Relaxed structures: Fm-3m Pt(111) on Fd-3m MgCu2(111)

3 cells of Pt(111) on 1 of MgCu2(111), with [11-2] along [10-1]; the film is strained by +1.8% and +1.8% in the plane and −2.2% along its normal. The learned potential PET-MAD placed the film on the substrate, for up to three pairs of terminations. DFT then relaxed up to 6 Å on each side of the interface, with the rest of the substrate held and the rest of the film rigid, and the same atoms of each slab alone.

The interface (12 Cu, 6 Mg and 18 Pt atoms), relaxed in r2SCAN+rVV10:
36
Lattice="4.9071 0 0 -2.4536 4.2497 0 0 0 38.4" pbc="T T F"
Cu 2.451 0.022 7.671
Cu 1.243 2.114 7.671
Cu 3.661 2.115 7.672
Mg 2.452 4.248 8.962
Cu -0.001 2.834 9.585
Mg 2.454 1.415 10.086
Cu 0.001 1.415 11.554
Cu -1.228 3.543 11.554
Cu 1.23 3.544 11.553
Mg 2.462 1.414 13.037
Cu -2.445 4.248 13.542
Mg 0.003 2.834 14.096
Cu 1.249 0.723 15.52
Cu 3.669 0.714 15.517
Cu 2.464 2.814 15.52
Mg 0.006 2.833 17.284
Cu 2.463 1.417 17.59
Mg 0.003 0.001 17.71
Pt 0.847 1.471 19.645
Pt -1.586 2.782 19.643
Pt 0.758 4.246 19.648
Pt 0.011 0.008 21.903
Pt 2.464 1.427 21.944
Pt 0.013 2.84 21.943
Pt -0.81 1.405 24.146
Pt 1.643 2.833 24.148
Pt -0.821 4.244 24.144
Pt 3.28 0.002 26.326
Pt 0.827 1.418 26.326
Pt -1.627 2.835 26.326
Pt 0.01 0.004 28.522
Pt 2.463 1.42 28.522
Pt 0.01 2.837 28.522
Pt 1.645 0.007 30.758
Pt -0.808 1.423 30.758
Pt 1.645 2.84 30.758

The slab of Fd-3m MgCu2(111) alone (12 Cu and 6 Mg atoms), relaxed in r2SCAN+rVV10:
18
Lattice="4.9071 0 0 -2.4536 4.2497 0 0 0 24" pbc="T T F"
Cu 2.451 0.022 6.86
Cu 1.243 2.114 6.861
Cu 3.661 2.115 6.861
Mg 2.452 4.248 8.151
Cu -0.001 2.834 8.774
Mg 2.454 1.415 9.276
Cu 0.001 1.415 10.743
Cu -1.228 3.543 10.744
Cu 1.23 3.544 10.742
Mg 2.458 1.415 12.237
Cu -2.444 4.245 12.729
Mg 0.013 2.827 13.217
Cu 1.241 0.704 14.714
Cu 3.693 0.703 14.718
Cu 2.467 2.827 14.714
Mg 0.014 2.828 16.178
Cu 2.468 1.41 16.705
Mg -2.433 4.24 17.123

The strained slab of Fm-3m Pt(111) alone (18 Pt atoms), relaxed in r2SCAN+rVV10:
18
Lattice="4.9071 0 0 -2.4536 4.2497 0 0 0 25.6" pbc="T T F"
Pt 0.814 1.39 7.303
Pt 3.267 2.807 7.303
Pt 0.814 4.223 7.303
Pt 2.45 1.391 9.536
Pt -0.004 2.808 9.536
Pt 2.45 4.224 9.536
Pt 4.094 1.405 11.722
Pt 1.64 2.822 11.722
Pt -0.813 4.238 11.722
Pt 0.825 1.409 13.899
Pt -1.628 2.826 13.899
Pt 0.825 4.242 13.899
Pt 2.462 1.411 16.096
Pt 0.008 2.827 16.096
Pt -2.445 4.244 16.096
Pt -0.81 1.414 18.332
Pt 1.644 2.83 18.332
Pt -0.81 4.247 18.332

The interface (12 Cu, 6 Mg and 18 Pt atoms), relaxed in r2SCAN+rVV10:
36
Lattice="4.9071 0 0 -2.4536 4.2497 0 0 0 38.4" pbc="T T F"
Mg 2.45 4.249 7.484
Cu -0.001 2.834 7.901
Mg 2.452 1.415 8.415
Cu -0.002 1.418 9.893
Cu -1.229 3.538 9.892
Cu 1.224 3.542 9.894
Mg 2.453 1.416 11.41
Cu 2.453 4.249 11.882
Mg 0 2.833 12.366
Cu 1.224 0.707 13.87
Cu 3.685 0.708 13.868
Cu 2.457 2.84 13.871
Mg 0.007 2.834 15.365
Cu 2.455 1.42 15.834
Mg 0.002 0.005 16.521
Cu -1.223 2.145 17.798
Cu 1.215 2.123 17.803
Cu 0.016 4.242 17.798
Pt 0.003 0.004 19.293
Pt 2.459 1.417 19.931
Pt 0 2.836 19.928
Pt 4.107 1.38 22.072
Pt 1.653 2.865 22.077
Pt -0.862 4.246 22.072
Pt 0.811 1.408 24.293
Pt 3.267 2.829 24.293
Pt 0.813 4.246 24.292
Pt -0.002 0.002 26.478
Pt 2.452 1.419 26.478
Pt -0.002 2.835 26.478
Pt 1.635 0.004 28.675
Pt -0.819 1.42 28.675
Pt 1.635 2.837 28.675
Pt 3.271 0.007 30.911
Pt 0.817 1.423 30.911
Pt -1.637 2.84 30.911

The slab of Fd-3m MgCu2(111) alone (12 Cu and 6 Mg atoms), relaxed in r2SCAN+rVV10:
18
Lattice="4.9071 0 0 -2.4536 4.2497 0 0 0 24" pbc="T T F"
Mg 2.45 4.249 6.867
Cu -0.001 2.834 7.284
Mg 2.452 1.415 7.798
Cu -0.002 1.418 9.276
Cu -1.229 3.538 9.275
Cu 1.224 3.542 9.277
Mg 2.453 1.416 10.793
Cu 2.453 4.249 11.265
Mg 0 2.833 11.749
Cu 1.233 0.701 13.253
Cu 3.69 0.703 13.252
Cu 2.463 2.832 13.253
Mg 0.012 2.827 14.719
Cu 2.453 1.417 15.215
Mg -2.447 4.247 15.863
Cu -1.204 2.129 17.114
Cu 1.213 2.134 17.102
Cu 0.009 4.229 17.114

The interface (12 Cu, 6 Mg and 18 Pt atoms), relaxed in r2SCAN+rVV10:
36
Lattice="4.9071 0 0 -2.4536 4.2497 0 0 0 38.4" pbc="T T F"
Cu 0 2.834 7.355
Mg 2.453 1.415 7.833
Cu -0.006 1.416 9.277
Cu -1.229 3.545 9.276
Cu 1.226 3.541 9.28
Mg 2.453 1.413 10.797
Cu 0 0.001 11.255
Mg 0.001 2.83 11.77
Cu 1.235 0.701 13.246
Cu 3.674 0.705 13.242
Cu 2.453 2.814 13.243
Mg -0.011 2.824 14.796
Cu 2.448 1.401 15.303
Mg 2.44 4.24 15.547
Cu 1.174 2.123 17.272
Cu 3.635 2.146 17.327
Cu -0.027 4.242 17.33
Mg 4.868 0.018 18.225
Pt 0.881 1.604 19.939
Pt 3.115 0.08 19.982
Pt -1.549 2.779 19.974
Pt -0.002 0.068 22.165
Pt 2.443 1.49 22.253
Pt 0.005 2.896 22.264
Pt 1.609 0.057 24.436
Pt -0.824 1.457 24.436
Pt 1.634 2.897 24.446
Pt 3.26 0.056 26.62
Pt 0.807 1.473 26.62
Pt -1.647 2.889 26.62
Pt -0.01 0.058 28.817
Pt 2.443 1.474 28.817
Pt -0.01 2.891 28.817
Pt 1.625 0.061 31.053
Pt -0.828 1.478 31.053
Pt 1.625 2.894 31.053

The slab of Fd-3m MgCu2(111) alone (12 Cu and 6 Mg atoms), relaxed in r2SCAN+rVV10:
18
Lattice="4.9071 0 0 -2.4536 4.2497 0 0 0 25.6" pbc="T T F"
Cu 0 2.834 7.203
Mg 2.453 1.415 7.682
Cu -0.006 1.416 9.126
Cu -1.229 3.545 9.125
Cu 1.226 3.541 9.128
Mg 2.453 1.413 10.645
Cu 0 0.001 11.104
Mg 0.001 2.83 11.618
Cu 1.232 0.706 13.102
Cu 3.682 0.706 13.104
Cu 2.458 2.829 13.102
Mg 0.004 2.83 14.596
Cu 2.461 1.412 15.118
Mg -2.451 4.248 15.541
Cu -1.208 2.133 17.105
Cu 1.212 2.135 17.091
Cu 0.003 4.232 17.106
Mg 0.002 0.001 18.372
